Relaxed structures from a DFT study of an adlayer of CO on Al-terminated γ-TiAl(110)

They can include metastable forms and reference structures, such as a clean host or a free molecule. Learned potentials proposed many of the starting structures, and made any amorphous part.

A slab (Al48C24O24Ti36), relaxed in rev-vdW-DF2 with the first 48 atoms held:
132
Lattice="12.1905 0 0 -4.0635 11.2331 0 0 0 25" pbc="T T F"
Al 0 1.404 6
Al 4.064 1.404 6
Al 8.127 1.404 6
Al 0 4.212 6
Al 4.064 4.212 6
Al 8.127 4.212 6
Al 0 7.021 6
Al 4.064 7.021 6
Al 8.127 7.021 6
Al 0 9.829 6
Al 4.064 9.829 6
Al 8.127 9.829 6
Ti 2.032 0 7.404
Ti 6.095 0 7.404
Ti 10.159 0 7.404
Ti 2.032 2.808 7.404
Ti 6.095 2.808 7.404
Ti 10.159 2.808 7.404
Ti -2.032 5.617 7.404
Ti 2.032 5.617 7.404
Ti 6.095 5.617 7.404
Ti -2.032 8.425 7.404
Ti 2.032 8.425 7.404
Ti 6.095 8.425 7.404
Al 0 1.404 8.808
Al 4.064 1.404 8.808
Al 8.127 1.404 8.808
Al 0 4.212 8.808
Al 4.064 4.212 8.808
Al 8.127 4.212 8.808
Al 0 7.021 8.808
Al 4.064 7.021 8.808
Al 8.127 7.021 8.808
Al 0 9.829 8.808
Al 4.064 9.829 8.808
Al 8.127 9.829 8.808
Ti 2.032 0 10.212
Ti 6.095 0 10.212
Ti 10.159 0 10.212
Ti 2.032 2.808 10.212
Ti 6.095 2.808 10.212
Ti 10.159 2.808 10.212
Ti -2.032 5.617 10.212
Ti 2.032 5.617 10.212
Ti 6.095 5.617 10.212
Ti -2.032 8.425 10.212
Ti 2.032 8.425 10.212
Ti 6.095 8.425 10.212
Al 0 1.402 11.639
Al 4.064 1.402 11.639
Al 8.127 1.402 11.639
Al 0 4.21 11.639
Al 4.064 4.21 11.639
Al 8.127 4.21 11.639
Al 0 7.018 11.639
Al 4.064 7.018 11.639
Al 8.127 7.018 11.639
Al 0 9.826 11.639
Al 4.064 9.826 11.639
Al 8.127 9.826 11.639
Ti 2.032 2.803 13.131
Ti 6.096 2.803 13.132
Ti 10.158 2.803 13.131
Ti 2.032 5.611 13.131
Ti 6.096 5.611 13.132
Ti 10.158 5.611 13.132
Ti -2.032 8.42 13.132
Ti 2.032 8.419 13.131
Ti 6.096 8.419 13.132
Ti -2.032 11.228 13.131
Ti 2.032 11.228 13.131
Ti 6.096 11.228 13.131
Al 0 1.399 14.418
Al 4.064 1.399 14.418
Al 8.127 1.398 14.418
Al 0 4.207 14.417
Al 4.064 4.207 14.418
Al 8.127 4.207 14.419
Al 0 7.015 14.417
Al 4.064 7.015 14.418
Al 8.127 7.015 14.419
Al 0 9.823 14.418
Al 4.064 9.823 14.417
Al 8.127 9.824 14.419
C 2.033 2.796 15.086
C 6.096 2.796 15.086
C 10.157 2.796 15.086
C 2.033 5.604 15.086
C 6.097 5.604 15.086
C 10.157 5.604 15.086
C -2.033 8.412 15.086
C 2.031 8.412 15.086
C 6.097 8.412 15.086
C -2.032 11.221 15.086
C 2.031 11.221 15.086
C 6.096 11.221 15.086
O 2.033 2.795 16.303
O 6.096 2.795 16.303
O 10.158 2.795 16.303
O 2.033 5.603 16.303
O 6.097 5.603 16.304
O 10.157 5.604 16.303
O -2.032 8.412 16.303
O 2.031 8.412 16.303
O 6.097 8.412 16.303
O -2.032 11.22 16.303
O 2.031 11.22 16.303
O 6.096 11.22 16.303
C 0 1.395 16.63
C 4.064 1.394 16.631
C 8.127 1.393 16.631
C 0 4.202 16.628
C 4.064 4.202 16.631
C 8.127 4.202 16.635
C 0 7.01 16.629
C 4.064 7.01 16.63
C 8.127 7.01 16.634
C 0 9.818 16.631
C 4.064 9.818 16.629
C 8.127 9.819 16.633
O 0 1.393 17.766
O 4.064 1.392 17.766
O 8.127 1.391 17.767
O 0 4.2 17.764
O 4.064 4.2 17.767
O 8.127 4.199 17.77
O 0 7.008 17.765
O 4.064 7.009 17.765
O 8.127 7.008 17.77
O 0 9.816 17.767
O 4.064 9.816 17.765
O 8.128 9.817 17.769
